Relaxed structures: I41/amd Sn(100) on Im-3m Cr(110)

4 cells of Sn(100) on 6 of Cr(110), with [010] along [001]; the film is strained by +1.1% and −1.7% in the plane and +0.0% along its normal. The learned potential PET-MAD placed the film on the substrate, for up to three pairs of terminations. DFT then relaxed up to 6 Å on each side of the interface, with the rest of the substrate held and the rest of the film rigid, and the same atoms of each slab alone.

The interface (Cr72Sn32), relaxed in r2SCAN+rVV10:
104
Lattice="5.9016 0 0 0 12.5191 0 0 0 34.56" pbc="T T F"
Cr 1.475 0 6.55
Cr 4.426 0 6.55
Cr 0 2.086 6.55
Cr 2.951 2.086 6.55
Cr 1.475 4.173 6.55
Cr 4.426 4.173 6.55
Cr 0 6.26 6.55
Cr 2.951 6.26 6.55
Cr 1.475 8.346 6.55
Cr 4.426 8.346 6.55
Cr 0 10.433 6.55
Cr 2.951 10.433 6.55
Cr 0 0 8.636
Cr 2.951 0 8.636
Cr 1.475 2.086 8.636
Cr 4.426 2.086 8.636
Cr 0 4.173 8.636
Cr 2.951 4.173 8.636
Cr 1.475 6.26 8.636
Cr 4.426 6.26 8.636
Cr 0 8.346 8.636
Cr 2.951 8.346 8.636
Cr 1.475 10.433 8.636
Cr 4.426 10.433 8.636
Cr 1.475 0 10.723
Cr 4.426 0 10.723
Cr 0 2.086 10.723
Cr 2.951 2.086 10.723
Cr 1.475 4.173 10.723
Cr 4.426 4.173 10.723
Cr 0 6.26 10.723
Cr 2.951 6.26 10.723
Cr 1.475 8.346 10.723
Cr 4.426 8.346 10.723
Cr 0 10.433 10.723
Cr 2.951 10.433 10.723
Cr 0 0.002 12.81
Cr 2.952 0.002 12.808
Cr 1.477 2.087 12.808
Cr 4.428 2.087 12.808
Cr 0.001 4.172 12.808
Cr 2.951 4.172 12.81
Cr 1.474 6.262 12.808
Cr 4.426 6.261 12.81
Cr 2.949 8.346 12.808
Cr 5.9 8.346 12.808
Cr 1.475 10.432 12.81
Cr 4.425 10.431 12.808
Cr 1.478 0.004 14.889
Cr 0.003 2.091 14.899
Cr 2.954 2.084 14.899
Cr 1.476 4.177 14.889
Cr 4.429 4.171 14.889
Cr 2.947 6.263 14.889
Cr 5.9 6.258 14.89
Cr 1.472 8.343 14.899
Cr 4.422 8.35 14.899
Cr 2.949 10.436 14.889
Cr 5.898 10.43 14.889
Cr 4.427 12.517 14.89
Cr 1.482 2.11 16.959
Cr 4.433 2.065 16.96
Cr 0 4.201 16.975
Cr 2.975 4.187 16.954
Cr 1.475 6.234 16.977
Cr 4.401 6.248 16.956
Cr 5.893 8.325 16.959
Cr 2.942 8.37 16.96
Cr 1.449 10.446 16.954
Cr 4.425 10.461 16.976
Cr 0.025 12.508 16.955
Cr 2.95 12.493 16.977
Sn 4.529 0.333 19.31
Sn 1.562 0.66 19.313
Sn 4.51 3.528 19.31
Sn 1.577 3.842 19.31
Sn 5.796 6.597 19.311
Sn 2.862 6.916 19.314
Sn 5.812 9.785 19.311
Sn 2.844 10.1 19.31
Sn 4.915 0.29 22.289
Sn 1.957 0.742 22.276
Sn 4.909 3.421 22.271
Sn 1.965 3.875 22.29
Sn 5.404 6.549 22.289
Sn 2.461 7.002 22.275
Sn 5.412 9.68 22.273
Sn 2.454 10.135 22.289
Sn 2.212 1.882 25.223
Sn 5.163 2.305 25.219
Sn 2.212 5.012 25.223
Sn 5.163 5.434 25.219
Sn 2.212 8.142 25.223
Sn 5.163 8.564 25.219
Sn 2.212 11.271 25.223
Sn 5.163 11.694 25.219
Sn 5.154 0.455 27.983
Sn 2.207 0.577 27.984
Sn 5.154 3.585 27.983
Sn 2.207 3.706 27.984
Sn 5.154 6.715 27.983
Sn 2.207 6.836 27.984
Sn 5.154 9.845 27.983
Sn 2.207 9.966 27.984

The strained slab of I41/amd Sn(100) alone (Sn32), relaxed in r2SCAN+rVV10:
32
Lattice="5.9016 0 0 0 12.5191 0 0 0 21.6" pbc="T T F"
Sn 2.199 2.103 6.577
Sn 5.15 2.116 6.573
Sn 2.199 5.233 6.577
Sn 5.15 5.246 6.573
Sn 2.199 8.363 6.577
Sn 5.15 8.376 6.573
Sn 2.199 11.493 6.577
Sn 5.15 11.506 6.573
Sn 5.158 0.452 9.309
Sn 2.21 0.631 9.309
Sn 5.158 3.582 9.309
Sn 2.21 3.76 9.309
Sn 5.158 6.712 9.309
Sn 2.21 6.89 9.309
Sn 5.158 9.841 9.309
Sn 2.21 10.02 9.309
Sn 2.205 1.888 12.267
Sn 5.156 2.311 12.262
Sn 2.205 5.018 12.267
Sn 5.156 5.44 12.262
Sn 2.205 8.148 12.267
Sn 5.156 8.57 12.262
Sn 2.205 11.277 12.267
Sn 5.156 11.7 12.262
Sn 5.147 0.461 15.027
Sn 2.2 0.582 15.027
Sn 5.147 3.591 15.027
Sn 2.2 3.712 15.027
Sn 5.147 6.721 15.027
Sn 2.2 6.842 15.027
Sn 5.147 9.85 15.027
Sn 2.2 9.972 15.027
